Relaxed crystal structures

Rb2In2Te3Se (Fmm2), relaxed in r2SCAN+rVV10:
{"group": "Fmm2", "cell": {"a": 12.233, "b": 7.305, "c": 12.439}, "sites": [["Rb", "8b", 0.25, 0.25, 0.245], ["In", "8c", 0, 0.2558, 0.0008], ["Te", "8d", 0.1736, 0, -0.0022], ["Te", "4a", 0, 0, 0.3248], ["Se", "4a", 0, 0, 0.6571]]}

Tl2In2SeS3 (Fmm2), relaxed in r2SCAN+rVV10:
{"group": "Fmm2", "cell": {"a": 11.176, "b": 6.716, "c": 11.098}, "sites": [["Tl", "8b", 0.25, 0.25, 0.253], ["In", "8c", 0, 0.2472, 0.0002], ["S", "8d", 0.167, 0, 0.0022], ["S", "4a", 0, 0, 0.3354], ["Se", "4a", 0, 0, 0.6791]]}

KTl5In6Se12 (P4/nbm), relaxed in r2SCAN+rVV10:
{"group": "P4/nbm", "origin": 1, "cell": {"a": 8.062, "c": 20.632}, "sites": [["K", "2a", 0, 0, 0], ["Tl", "4g", 0, 0, 0.1691], ["Tl", "4g", 0, 0, 0.3342], ["Tl", "2b", 0, 0, 0.5], ["In", "2c", 0, 0.5, 0], ["In", "4h", 0, 0.5, 0.1664], ["In", "4h", 0, 0.5, 0.3333], ["In", "2d", 0, 0.5, 0.5], ["Se", "8m", 0.1734, 0.6734, 0.0834], ["Se", "8m", 0.3267, 0.8267, 0.2501], ["Se", "8m", 0.1735, 0.6735, 0.4167]]}

KTl4In5Se10 (I4/mcm), relaxed in r2SCAN+rVV10:
{"group": "I4/mcm", "cell": {"a": 8.059, "c": 34.391}, "sites": [["K", "4a", 0, 0, 0.25], ["Tl", "8f", 0, 0, 0.1486], ["Tl", "8f", 0, 0, 0.0497], ["In", "4b", 0, 0.5, 0.25], ["In", "8g", 0, 0.5, 0.1502], ["In", "8g", 0, 0.5, 0.05], ["Se", "8h", 0.1734, 0.6734, 0], ["Se", "16l", 0.3266, 0.8266, 0.1], ["Se", "16l", 0.1735, 0.6735, 0.2]]}

KTl2In3Te2Se4 (I4/mcm), relaxed in r2SCAN+rVV10:
{"group": "I4/mcm", "cell": {"a": 8.225, "c": 21.07}, "sites": [["K", "4a", 0, 0, 0.25], ["Tl", "8f", 0, 0, 0.0868], ["In", "4b", 0, 0.5, 0.25], ["In", "8g", 0, 0.5, 0.0874], ["Te", "8h", 0.1841, 0.6841, 0], ["Se", "16l", 0.3292, 0.8292, 0.1688]]}

NaTl4In5Se10 (I4/mcm), relaxed in r2SCAN+rVV10:
{"group": "I4/mcm", "cell": {"a": 7.999, "c": 34.301}, "sites": [["Na", "4a", 0, 0, 0.25], ["Tl", "8f", 0, 0, 0.15], ["Tl", "8f", 0, 0, 0.0501], ["In", "4b", 0, 0.5, 0.25], ["In", "8g", 0, 0.5, 0.1509], ["In", "8g", 0, 0.5, 0.0503], ["Se", "8h", 0.1743, 0.6743, 0], ["Se", "16l", 0.3259, 0.8259, 0.1005], ["Se", "16l", 0.1763, 0.6763, 0.201]]}

NaTl4In5Se10 (R-3m), relaxed in r2SCAN+rVV10:
{"group": "R-3m", "cell": {"a": 4.013, "c": 112.36}, "sites": [["Na", "3a", 0, 0, 0], ["Tl", "6c", 0, 0, 0.2007], ["Tl", "6c", 0, 0, 0.3978], ["In", "6c", 0, 0, 0.0985], ["In", "6c", 0, 0, 0.3028], ["In", "3b", 0, 0, 0.5], ["Se", "6c", 0, 0, 0.0441], ["Se", "6c", 0, 0, 0.1531], ["Se", "6c", 0, 0, 0.2484], ["Se", "6c", 0, 0, 0.3502], ["Se", "6c", 0, 0, 0.4455]]}

NaTl4In5Se10 (I4/m), relaxed in r2SCAN+rVV10:
{"group": "I4/m", "cell": {"a": 7.987, "c": 34.276}, "sites": [["Na", "4e", 0, 0, 0.0508], ["Tl", "4e", 0, 0, 0.1507], ["Tl", "4e", 0, 0, 0.2498], ["Tl", "4e", 0, 0, 0.3507], ["Tl", "4e", 0, 0, 0.4503], ["In", "4d", 0, 0.5, 0.25], ["In", "8g", 0, 0.5, 0.1493], ["In", "8g", 0, 0.5, 0.0494], ["Se", "8h", 0.1674, 0.6859, 0], ["Se", "16i", 0.3195, 0.8294, 0.0991], ["Se", "16i", 0.1762, 0.6727, 0.1997]]}
